Relaxed structures from a DFT study of CF2 adsorbed on amorphous SiO2 with 4.1 OH per nm²

They can include metastable forms and reference structures, such as a clean host or a free molecule. Learned potentials proposed many of the starting structures, and made any amorphous part.

A slab (CF2H12O60Si29), relaxed in r2SCAN+rVV10 with the first 34 atoms held:
104
Lattice="12.0481 0 0 -0.1842 12.0409 0 0 0 28" pbc="T T F"
H 6.495 8.504 5
H 1.397 2.37 5.221
H 5.891 4.253 5.189
H 11.44 11.547 5.236
O 0.269 11.591 5.618
O 0.771 2.226 5.933
O 8.161 3.645 6.092
H 10.633 4.226 6.212
Si 6.606 3.958 6.436
Si 6.571 8.685 6.449
Si 0.771 0.764 6.654
O 7.192 10.182 6.744
H 2.94 4.14 6.884
Si 9.444 3.98 7.027
O 5.941 2.668 7.147
O 7.549 7.546 7.092
O 5.076 8.57 7.086
O 2.237 0.405 7.21
O 6.488 5.182 7.481
O 9.145 0.083 7.704
O 11.695 0.874 7.784
O 9.067 5.368 7.81
O 3.884 10.753 7.875
O 9.703 2.679 7.951
Si 7.654 6.183 7.968
Si 7.948 10.878 8
Si 3.326 0.06 8.346
Si 10.2 1.178 8.301
Si 4.285 9.267 8.312
O 8.806 9.659 8.647
O 2.967 8.441 8.835
O 6.863 11.426 9.101
O 5.329 9.28 9.562
O 2.308 11.819 9.685
Si 3.024 4.301 8.327
O 3.041 5.898 8.444
O 4.472 1.163 8.66
Si 5.369 2.512 8.669
O 4.385 3.742 8.991
O 1.808 3.621 9.161
O 7.319 6.421 9.534
Si 2.863 7.016 9.564
O 6.532 2.621 9.807
O 10.351 1.095 9.902
Si 9.195 9.471 10.215
O 1.418 6.759 10.258
O 11.727 3.277 10.544
O 10.679 9.999 10.497
O 4.139 7.028 10.577
Si 1.293 3.313 10.665
O 9 7.958 10.713
Si 7.106 11.49 10.705
O 9.042 3.178 10.784
Si 10.452 2.361 10.917
Si 4.962 8.403 10.912
O 7.967 0.86 11.034
Si 7.608 2.432 11.012
Si 7.655 7.08 10.966
Si 2.007 0.282 11.139
O 8.176 10.358 11.105
O 1.95 1.919 11.208
O 0.329 11.791 11.367
O 6.408 7.998 11.493
O 1.676 4.564 11.669
Si 1.167 6.125 11.732
O 5.862 11.324 11.726
O 3.964 9.259 11.845
Si 11.425 10.578 11.808
O 7.937 6.04 12.162
O 11.698 6.17 12.309
O 2.756 11.623 12.27
O 10.738 1.829 12.407
O 0.235 9.322 12.352
O 7.12 2.754 12.52
O 1.959 7.171 12.704
O 10.366 11.224 12.877
Si 3.364 10.274 12.955
Si 1.165 8.451 13.36
Si 5.949 11.274 13.379
Si 10.3 0.7 13.472
H 7.997 10.376 13.46
Si 8.243 6.433 13.726
O 9.693 7.189 13.746
O 8.742 0.941 13.803
Si 11.184 6.598 13.818
Si 7.377 1.851 13.876
O 2.279 9.492 13.88
O 7.126 10.253 13.855
O 4.566 10.676 13.936
O 6.223 0.724 13.954
F 1.773 2.487 14.148
H 7.003 8.281 14.15
O 7.099 7.345 14.38
O 0.138 7.755 14.406
C 1.564 3.715 14.479
O 8.392 5.074 14.607
F 2.729 4.25 14.651
H 11.904 4.676 14.741
O 11.244 0.94 14.766
O 11.134 5.288 14.773
H 9.316 4.897 14.865
H 7.569 3.69 15.075
O 7.298 2.756 15.184
H 11.059 0.454 15.571

A slab (CF2H12O60Si29), relaxed in r2SCAN+rVV10 with the first 34 atoms held:
104
Lattice="12.0481 0 0 -0.1842 12.0409 0 0 0 28" pbc="T T F"
H 6.495 8.504 5
H 1.397 2.37 5.221
H 5.891 4.253 5.189
H 11.44 11.547 5.236
O 0.269 11.591 5.618
O 0.771 2.226 5.933
O 8.161 3.645 6.092
H 10.633 4.226 6.212
Si 6.606 3.958 6.436
Si 6.571 8.685 6.449
Si 0.771 0.764 6.654
O 7.192 10.182 6.744
H 2.94 4.14 6.884
Si 9.444 3.98 7.027
O 5.941 2.668 7.147
O 7.549 7.546 7.092
O 5.076 8.57 7.086
O 2.237 0.405 7.21
O 6.488 5.182 7.481
O 9.145 0.083 7.704
O 11.695 0.874 7.784
O 9.067 5.368 7.81
O 3.884 10.753 7.875
O 9.703 2.679 7.951
Si 7.654 6.183 7.968
Si 7.948 10.878 8
Si 3.326 0.06 8.346
Si 10.2 1.178 8.301
Si 4.285 9.267 8.312
O 8.806 9.659 8.647
O 2.967 8.441 8.835
O 6.863 11.426 9.101
O 5.329 9.28 9.562
O 2.308 11.819 9.685
Si 3.009 4.295 8.33
O 3.008 5.891 8.457
O 4.472 1.165 8.661
Si 5.364 2.518 8.667
O 4.378 3.746 8.987
O 1.801 3.595 9.159
O 7.322 6.418 9.537
Si 2.852 7.019 9.571
O 6.53 2.641 9.803
O 10.35 1.09 9.901
Si 9.198 9.476 10.216
O 1.41 6.783 10.28
O 10.688 9.989 10.499
O 11.731 3.262 10.568
O 4.136 7.028 10.575
Si 1.298 3.304 10.674
O 8.999 7.962 10.716
Si 7.108 11.492 10.706
O 9.049 3.179 10.785
Si 10.453 2.346 10.928
Si 4.96 8.402 10.911
O 7.957 0.87 11.018
Si 7.61 2.442 10.999
Si 7.654 7.086 10.964
Si 2.015 0.279 11.142
O 8.186 10.369 11.104
O 1.957 1.912 11.221
O 0.341 11.777 11.363
O 6.406 8 11.49
O 1.691 4.566 11.652
Si 1.182 6.116 11.745
O 5.871 11.329 11.737
O 3.967 9.257 11.849
Si 11.444 10.561 11.807
O 7.934 6.054 12.172
O 11.715 6.138 12.345
O 0.253 9.296 12.339
O 2.767 11.62 12.27
O 10.716 1.798 12.414
O 7.123 2.761 12.514
O 1.971 7.157 12.724
O 10.408 11.201 12.894
Si 3.369 10.274 12.959
Si 1.181 8.446 13.365
Si 5.945 11.288 13.389
Si 10.299 0.662 13.492
H 8.02 10.47 13.597
O 8.714 0.875 13.749
Si 8.23 6.476 13.727
Si 7.393 1.831 13.841
Si 11.194 6.609 13.83
O 9.702 7.186 13.753
O 2.287 9.49 13.886
O 7.121 10.277 13.887
O 4.569 10.677 13.942
O 6.203 0.747 13.96
H 7.03 8.361 14.135
O 7.109 7.422 14.364
O 0.151 7.754 14.418
O 8.337 5.128 14.639
O 11.102 5.32 14.832
O 11.126 0.835 14.857
H 11.851 4.729 14.936
H 9.245 4.96 14.941
H 7.595 3.704 15.002
O 7.433 2.746 15.16
H 10.653 1.327 15.56
C 9.405 2.269 16.821
F 9.331 3.521 17.175
F 8.585 1.633 17.589

A slab (CF2H12O60Si29), relaxed in r2SCAN+rVV10 with the first 34 atoms held:
104
Lattice="12.0481 0 0 -0.1842 12.0409 0 0 0 28" pbc="T T F"
H 6.495 8.504 5
H 1.397 2.37 5.221
H 5.891 4.253 5.189
H 11.44 11.547 5.236
O 0.269 11.591 5.618
O 0.771 2.226 5.933
O 8.161 3.645 6.092
H 10.633 4.226 6.212
Si 6.606 3.958 6.436
Si 6.571 8.685 6.449
Si 0.771 0.764 6.654
O 7.192 10.182 6.744
H 2.94 4.14 6.884
Si 9.444 3.98 7.027
O 5.941 2.668 7.147
O 7.549 7.546 7.092
O 5.076 8.57 7.086
O 2.237 0.405 7.21
O 6.488 5.182 7.481
O 9.145 0.083 7.704
O 11.695 0.874 7.784
O 9.067 5.368 7.81
O 3.884 10.753 7.875
O 9.703 2.679 7.951
Si 7.654 6.183 7.968
Si 7.948 10.878 8
Si 3.326 0.06 8.346
Si 10.2 1.178 8.301
Si 4.285 9.267 8.312
O 8.806 9.659 8.647
O 2.967 8.441 8.835
O 6.863 11.426 9.101
O 5.329 9.28 9.562
O 2.308 11.819 9.685
Si 3.02 4.298 8.328
O 3.027 5.895 8.452
O 4.472 1.163 8.66
Si 5.367 2.514 8.669
O 4.386 3.745 8.989
O 1.808 3.605 9.154
O 7.32 6.42 9.535
Si 2.855 7.018 9.569
O 6.532 2.621 9.806
O 10.354 1.098 9.903
Si 9.193 9.472 10.216
O 1.41 6.774 10.268
O 11.732 3.282 10.546
O 10.677 10 10.503
O 4.135 7.029 10.578
Si 1.3 3.314 10.666
O 8.999 7.959 10.713
Si 7.105 11.493 10.705
O 9.044 3.182 10.779
Si 10.455 2.369 10.911
Si 4.96 8.402 10.912
O 7.97 0.862 11.034
Si 7.61 2.435 11.008
Si 7.654 7.08 10.966
Si 2.007 0.281 11.139
O 8.174 10.36 11.105
O 1.949 1.915 11.205
O 0.329 11.787 11.372
O 6.407 7.999 11.491
O 1.692 4.569 11.651
Si 1.175 6.12 11.739
O 5.861 11.333 11.725
O 3.967 9.26 11.848
Si 11.425 10.575 11.813
O 7.937 6.046 12.167
O 11.71 6.143 12.333
O 2.755 11.622 12.271
O 10.736 1.836 12.404
O 0.226 9.318 12.367
O 7.126 2.759 12.517
O 1.962 7.174 12.706
O 10.365 11.229 12.883
Si 3.364 10.274 12.957
Si 1.165 8.446 13.368
H 7.993 10.382 13.441
Si 5.946 11.283 13.377
Si 10.294 0.706 13.461
Si 8.244 6.455 13.727
O 9.703 7.194 13.741
O 8.744 0.948 13.811
Si 11.189 6.585 13.834
Si 7.376 1.861 13.875
O 2.278 9.493 13.883
O 7.128 10.266 13.852
O 4.565 10.683 13.937
O 6.224 0.733 13.954
F 1.616 2.467 14.074
H 7.018 8.32 14.137
O 7.109 7.384 14.37
O 0.145 7.744 14.417
O 8.373 5.103 14.623
O 11.25 0.958 14.755
H 11.771 4.574 14.809
O 11.098 5.297 14.81
H 9.296 4.939 14.897
C 0.924 3.09 14.966
H 7.566 3.708 15.066
O 7.305 2.771 15.18
H 11.062 0.477 15.564
F 1.252 2.578 16.108

A slab (CF2H12O60Si29), relaxed in r2SCAN+rVV10 with the first 34 atoms held:
104
Lattice="12.0481 0 0 -0.1842 12.0409 0 0 0 28" pbc="T T F"
H 6.495 8.504 5
H 1.397 2.37 5.221
H 5.891 4.253 5.189
H 11.44 11.547 5.236
O 0.269 11.591 5.618
O 0.771 2.226 5.933
O 8.161 3.645 6.092
H 10.633 4.226 6.212
Si 6.606 3.958 6.436
Si 6.571 8.685 6.449
Si 0.771 0.764 6.654
O 7.192 10.182 6.744
H 2.94 4.14 6.884
Si 9.444 3.98 7.027
O 5.941 2.668 7.147
O 7.549 7.546 7.092
O 5.076 8.57 7.086
O 2.237 0.405 7.21
O 6.488 5.182 7.481
O 9.145 0.083 7.704
O 11.695 0.874 7.784
O 9.067 5.368 7.81
O 3.884 10.753 7.875
O 9.703 2.679 7.951
Si 7.654 6.183 7.968
Si 7.948 10.878 8
Si 3.326 0.06 8.346
Si 10.2 1.178 8.301
Si 4.285 9.267 8.312
O 8.806 9.659 8.647
O 2.967 8.441 8.835
O 6.863 11.426 9.101
O 5.329 9.28 9.562
O 2.308 11.819 9.685
Si 3.004 4.285 8.331
O 2.945 5.876 8.506
O 4.466 1.17 8.659
Si 5.359 2.52 8.663
O 4.384 3.758 8.983
O 1.809 3.522 9.123
O 7.291 6.437 9.519
Si 2.831 7.032 9.595
O 6.533 2.628 9.788
O 10.373 1.099 9.904
Si 9.189 9.47 10.223
O 1.391 6.855 10.328
O 11.735 3.304 10.549
Si 1.309 3.299 10.649
O 4.123 7.035 10.588
O 10.673 9.978 10.55
O 9.05 3.198 10.74
O 8.992 7.95 10.701
Si 7.11 11.505 10.708
Si 10.456 2.385 10.888
Si 7.648 7.078 10.95
Si 4.967 8.4 10.913
O 7.983 0.879 11.023
Si 7.617 2.45 10.979
Si 2.008 0.258 11.15
O 8.163 10.359 11.098
O 1.901 1.891 11.224
O 0.367 11.69 11.432
O 6.403 7.98 11.512
O 1.747 4.581 11.574
Si 1.136 6.096 11.743
O 5.87 11.379 11.739
O 3.992 9.262 11.858
Si 11.389 10.543 11.887
O 7.927 5.975 12.085
O 11.649 5.951 12.271
O 2.813 11.645 12.253
O 10.727 1.887 12.405
O 7.138 2.81 12.479
O 0.063 9.258 12.552
O 1.799 7.125 12.819
Si 3.389 10.293 12.95
O 10.325 11.279 12.89
Si 5.954 11.363 13.395
Si 10.308 0.742 13.49
H 11.536 3.283 13.469
Si 1.116 8.453 13.486
Si 8.258 6.308 13.645
O 8.758 1.024 13.829
Si 11.243 5.479 13.795
O 2.28 9.513 13.832
H 8.06 10.698 13.75
Si 7.401 1.945 13.853
O 8.434 7.881 13.937
H 7.739 8.553 13.866
O 7.159 10.388 13.897
O 4.586 10.717 13.935
O 6.234 0.826 13.952
O 9.656 5.588 13.988
O 11.767 3.98 14.101
O 7.077 5.618 14.546
O 11.28 0.848 14.767
O 0.286 7.93 14.789
H 7.244 3.879 14.94
O 7.432 2.936 15.102
C 0.047 6.614 15.118
H 11.331 1.667 15.267
H 6.83 6.081 15.351
F 1.229 6.046 15.525
F 11.299 6.64 16.222
